Relaxed crystal structures

CaHfRh4Si4 (P4/mmm), relaxed in r2SCAN:
{"group": "P4/mmm", "cell": {"a": 3.986, "c": 9.913}, "sites": [["Ca", "1a", 0, 0, 0], ["Hf", "1d", 0.5, 0.5, 0.5], ["Rh", "4i", 0, 0.5, 0.2569], ["Si", "2g", 0, 0, 0.3837], ["Si", "2h", 0.5, 0.5, 0.1267]]}

TaRhSi (Pnma), relaxed in r2SCAN:
{"group": "Pnma", "cell": {"a": 6.378, "b": 3.738, "c": 7.293}, "sites": [["Ta", "4c", 0.0254, 0.25, 0.6728], ["Rh", "4c", 0.1443, 0.25, 0.064], ["Si", "4c", 0.2679, 0.25, 0.3755]]}

MoRhSi (Pnma), relaxed in r2SCAN:
{"group": "Pnma", "cell": {"a": 6.155, "b": 3.813, "c": 7.123}, "sites": [["Mo", "4c", 0.0274, 0.25, 0.6729], ["Rh", "4c", 0.1452, 0.25, 0.0623], ["Si", "4c", 0.2603, 0.25, 0.3778]]}

RuRhSi2 (P21), relaxed in r2SCAN:
{"group": "P2_1", "cell": {"a": 4.698, "b": 4.682, "c": 4.725, "beta": 90.65}, "sites": [["Ru", "2a", 0.1395, 0.133, 0.8811], ["Rh", "2a", 0.3669, 0.8626, 0.3901], ["Si", "2a", 0.8423, 0.8346, 0.5915], ["Si", "2a", 0.6622, 0.1543, 0.0828]]}

TaWRh2Si2 (P21/m), relaxed in r2SCAN:
{"group": "P2_1/m", "cell": {"a": 6.309, "b": 3.733, "c": 7.214, "beta": 89.35}, "sites": [["Ta", "2e", 0.0271, 0.25, 0.6711], ["W", "2e", 0.5273, 0.25, 0.8364], ["Rh", "2e", 0.1439, 0.25, 0.062], ["Rh", "2e", 0.6485, 0.25, 0.4375], ["Si", "2e", 0.2755, 0.25, 0.3697], ["Si", "2e", 0.761, 0.25, 0.1233]]}

TcRhSi2 (Fm-3m), relaxed in r2SCAN:
{"group": "Fm-3m", "cell": {"a": 5.871}, "sites": [["Tc", "4a", 0, 0, 0], ["Rh", "4b", 0.5, 0.5, 0.5], ["Si", "8c", 0.25, 0.25, 0.25]]}

TcRhSi2 (P21), relaxed in r2SCAN:
{"group": "P2_1", "cell": {"a": 4.731, "b": 4.713, "c": 4.766, "beta": 90.95}, "sites": [["Tc", "2a", 0.126, 0.131, 0.8852], ["Rh", "2a", 0.3708, 0.8732, 0.3842], ["Si", "2a", 0.8438, 0.8368, 0.585], ["Si", "2a", 0.6536, 0.1598, 0.0809]]}

RhIrSi2 (P21/m), relaxed in r2SCAN:
{"group": "P2_1/m", "cell": {"a": 5.555, "b": 3.148, "c": 6.342, "beta": 89.8}, "sites": [["Rh", "2e", 0.0018, 0.25, 0.2036], ["Ir", "2e", 0.5019, 0.25, 0.2953], ["Si", "2e", 0.1817, 0.25, 0.5597], ["Si", "2e", 0.6849, 0.25, 0.9416]]}

TcRhSi2 (P21), relaxed in PBE:
{"group": "P2_1", "cell": {"a": 4.765, "b": 4.735, "c": 4.801, "beta": 91}, "sites": [["Tc", "2a", 0.1258, 0.131, 0.8857], ["Rh", "2a", 0.3705, 0.8729, 0.3841], ["Si", "2a", 0.8441, 0.8371, 0.5843], ["Si", "2a", 0.6531, 0.1592, 0.081]]}

Ta3Mo2Rh3Si4 (Pm), relaxed in r2SCAN:
{"group": "Pm", "cell": {"a": 6.503, "b": 3.606, "c": 7.478, "beta": 89.71}, "sites": [["Ta", "1a", 0.025, 0, 0.673], ["Ta", "1a", 0.5287, 0, 0.8407], ["Ta", "1b", 0.9811, 0.5, 0.3381], ["Mo", "1b", 0.4654, 0.5, 0.1572], ["Mo", "1a", 0.1429, 0, 0.0742], ["Rh", "1a", 0.6484, 0, 0.4425], ["Rh", "1b", 0.8467, 0.5, 0.94], ["Rh", "1b", 0.353, 0.5, 0.5706], ["Si", "1a", 0.2831, 0, 0.381], ["Si", "1a", 0.7588, 0, 0.14], ["Si", "1b", 0.7265, 0.5, 0.6307], ["Si", "1b", 0.2291, 0.5, 0.8639]]}

Ta3W2Rh3Si4 (Pm), relaxed in r2SCAN:
{"group": "Pm", "cell": {"a": 6.482, "b": 3.62, "c": 7.477, "beta": 89.8}, "sites": [["Ta", "1a", 0.025, 0, 0.673], ["Ta", "1a", 0.5297, 0, 0.8392], ["Ta", "1b", 0.9821, 0.5, 0.3371], ["W", "1b", 0.4615, 0.5, 0.155], ["W", "1a", 0.1451, 0, 0.0722], ["Rh", "1a", 0.6485, 0, 0.44], ["Rh", "1b", 0.8483, 0.5, 0.9417], ["Rh", "1b", 0.3538, 0.5, 0.5685], ["Si", "1a", 0.2831, 0, 0.3816], ["Si", "1a", 0.7581, 0, 0.1393], ["Si", "1b", 0.7273, 0.5, 0.6303], ["Si", "1b", 0.2311, 0.5, 0.8599]]}

NbRhSi (Pnma), relaxed in r2SCAN:
{"group": "Pnma", "cell": {"a": 6.413, "b": 3.747, "c": 7.306}, "sites": [["Nb", "4c", 0.025, 0.25, 0.6736], ["Rh", "4c", 0.1445, 0.25, 0.063], ["Si", "4c", 0.2693, 0.25, 0.376]]}

VRhSi (Pnma), relaxed in r2SCAN:
{"group": "Pnma", "cell": {"a": 6.026, "b": 3.86, "c": 7.093}, "sites": [["V", "4c", 0.0261, 0.25, 0.6863], ["Rh", "4c", 0.1532, 0.25, 0.0604], ["Si", "4c", 0.2613, 0.25, 0.3804]]}

VRhSi (Pnma), no spin, relaxed in r2SCAN:
{"group": "Pnma", "cell": {"a": 6.161, "b": 3.663, "c": 7.126}, "sites": [["V", "4c", 0.0269, 0.25, 0.6716], ["Rh", "4c", 0.1484, 0.25, 0.0637], ["Si", "4c", 0.2628, 0.25, 0.3743]]}
